Relaxed structures: In0.0625Al0.9375N/AlN on In0.0625Al0.9375N(0001)

Each layer is strained to the substrate's lattice, and an alloy is one quasirandom cell.

A superlattice of the two layers (Al46In2N48), relaxed in r2SCAN:
96
Lattice="6.258 0 0 -3.129 5.4196 0 0 0 29.9047" pbc="T T T"
N 1.689 0.831 0.593
N 4.569 0.831 0.593
N 0 3.757 0.593
N 3.129 3.613 0.673
In 0 1.807 1.282
Al 3.129 1.795 1.251
Al -1.554 4.522 1.251
Al 1.554 4.522 1.251
N 3.129 1.8 3.174
N -1.559 4.519 3.174
N 1.559 4.519 3.174
N 0 1.807 3.401
Al 1.583 0.892 3.821
Al 4.675 0.892 3.821
Al 0 3.635 3.821
Al 3.129 3.613 3.756
N 1.577 0.896 5.712
N 4.681 0.896 5.712
N 0 3.628 5.712
N 3.129 3.613 5.659
Al 0 1.807 6.262
Al 3.129 1.816 6.275
Al -1.573 4.512 6.275
Al 1.573 4.512 6.275
N 0 1.807 8.183
N 3.129 1.822 8.16
N -1.578 4.509 8.16
N 1.578 4.509 8.16
Al 1.581 0.894 8.729
Al 4.677 0.894 8.729
Al 0 3.632 8.729
Al 3.129 3.613 8.771
N 1.688 0.832 10.608
N 4.57 0.832 10.608
N 0 3.756 10.608
N 3.129 3.613 10.693
In 0 1.807 11.302
Al 3.129 1.795 11.266
Al -1.554 4.522 11.266
Al 1.554 4.522 11.266
N 3.129 1.801 13.19
N -1.56 4.519 13.19
N 1.56 4.519 13.19
N 0 1.807 13.421
Al 1.585 0.891 13.836
Al 4.673 0.891 13.836
Al 0 3.637 13.836
Al 3.129 3.613 13.777
N 1.58 0.894 15.724
N 4.678 0.894 15.724
N 0 3.631 15.724
N 3.129 3.613 15.688
Al 0 1.807 16.261
Al 3.129 1.81 16.297
Al -1.568 4.514 16.297
Al 1.568 4.514 16.297
N 0 1.807 18.167
N 3.129 1.811 18.187
N -1.568 4.514 18.187
N 1.568 4.514 18.187
Al 1.562 0.905 18.752
Al 4.696 0.905 18.752
Al 0 3.61 18.752
Al 3.129 3.613 18.768
N 1.564 0.904 20.648
N 4.694 0.904 20.648
N 0 3.612 20.648
N 3.129 3.613 20.658
Al 0 1.807 21.225
Al 3.129 1.804 21.225
Al -1.563 4.517 21.225
Al 1.563 4.517 21.225
N 0 1.807 23.118
N 3.129 1.804 23.119
N -1.562 4.518 23.119
N 1.562 4.518 23.119
Al 1.563 0.904 23.696
Al 4.695 0.904 23.696
Al 0 3.612 23.696
Al 3.129 3.613 23.684
N 1.562 0.905 25.591
N 4.696 0.905 25.591
N 0 3.61 25.591
N 3.129 3.613 25.573
Al 0 1.807 26.177
Al 3.129 1.813 26.155
Al -1.57 4.513 26.155
Al 1.57 4.513 26.155
N 3.129 1.817 28.044
N -1.574 4.511 28.044
N 1.574 4.511 28.044
N 0 1.807 28.086
Al 1.584 0.892 28.621
Al 4.674 0.892 28.621
Al 0 3.635 28.621
Al 3.129 3.613 28.65

A superlattice of the two layers (Al47InN48), relaxed in r2SCAN:
96
Lattice="6.258 0 0 -3.129 5.4196 0 0 0 29.9047" pbc="T T T"
N 0 1.807 0.677
N 3.129 1.805 0.675
N -1.563 4.517 0.675
N 1.563 4.517 0.675
Al 3.129 3.613 1.248
Al 1.563 0.904 1.257
Al 4.694 0.904 1.257
Al 0 3.612 1.257
N 3.129 3.613 3.142
N 1.562 0.904 3.16
N 4.696 0.904 3.16
N 0 3.611 3.16
Al 0 1.807 3.75
Al 3.129 1.812 3.73
Al -1.569 4.513 3.73
Al 1.569 4.513 3.73
N 3.129 1.817 5.625
N -1.574 4.511 5.625
N 1.574 4.511 5.625
N 0 1.807 5.666
Al 1.583 0.892 6.207
Al 4.675 0.892 6.207
Al 0 3.635 6.207
Al 3.129 3.613 6.236
N 1.688 0.832 8.091
N 4.57 0.832 8.091
N 0 3.756 8.091
N 3.129 3.613 8.17
In 0 1.807 8.788
Al 3.129 1.795 8.752
Al -1.555 4.522 8.752
Al 1.555 4.522 8.752
N 3.129 1.802 10.683
N -1.56 4.519 10.683
N 1.56 4.519 10.683
N 0 1.807 10.913
Al 1.585 0.892 11.333
Al 4.673 0.892 11.333
Al 0 3.636 11.333
Al 3.129 3.613 11.275
N 1.579 0.895 13.229
N 4.679 0.895 13.229
N 0 3.63 13.229
N 3.129 3.613 13.193
Al 0 1.807 13.774
Al 3.129 1.81 13.807
Al -1.567 4.515 13.807
Al 1.567 4.515 13.807
N 0 1.807 15.687
N 3.129 1.81 15.704
N -1.568 4.514 15.704
N 1.568 4.514 15.704
Al 1.562 0.905 16.277
Al 4.696 0.905 16.277
Al 0 3.61 16.277
Al 3.129 3.613 16.289
N 1.564 0.904 18.178
N 4.694 0.904 18.178
N 0 3.612 18.178
N 3.129 3.613 18.185
Al 0 1.807 18.76
Al 3.129 1.806 18.759
Al -1.564 4.517 18.759
Al 1.564 4.517 18.759
N 0 1.807 20.66
N 3.129 1.806 20.66
N -1.564 4.517 20.66
N 1.564 4.517 20.66
Al 1.565 0.903 21.239
Al 4.693 0.903 21.239
Al 0 3.613 21.239
Al 3.129 3.613 21.238
N 1.564 0.903 23.14
N 4.694 0.903 23.14
N 0 3.613 23.14
N 3.129 3.613 23.139
Al 0 1.807 23.719
Al 3.129 1.807 23.719
Al -1.565 4.516 23.719
Al 1.565 4.516 23.719
N 0 1.807 25.62
N 3.129 1.806 25.62
N -1.564 4.516 25.62
N 1.564 4.516 25.62
Al 1.564 0.903 26.2
Al 4.694 0.903 26.2
Al 0 3.613 26.2
Al 3.129 3.613 26.201
N 1.564 0.903 28.1
N 4.694 0.903 28.1
N 0 3.613 28.1
N 3.129 3.613 28.101
Al 0 1.807 28.68
Al 3.129 1.806 28.68
Al -1.564 4.517 28.68
Al 1.564 4.517 28.68
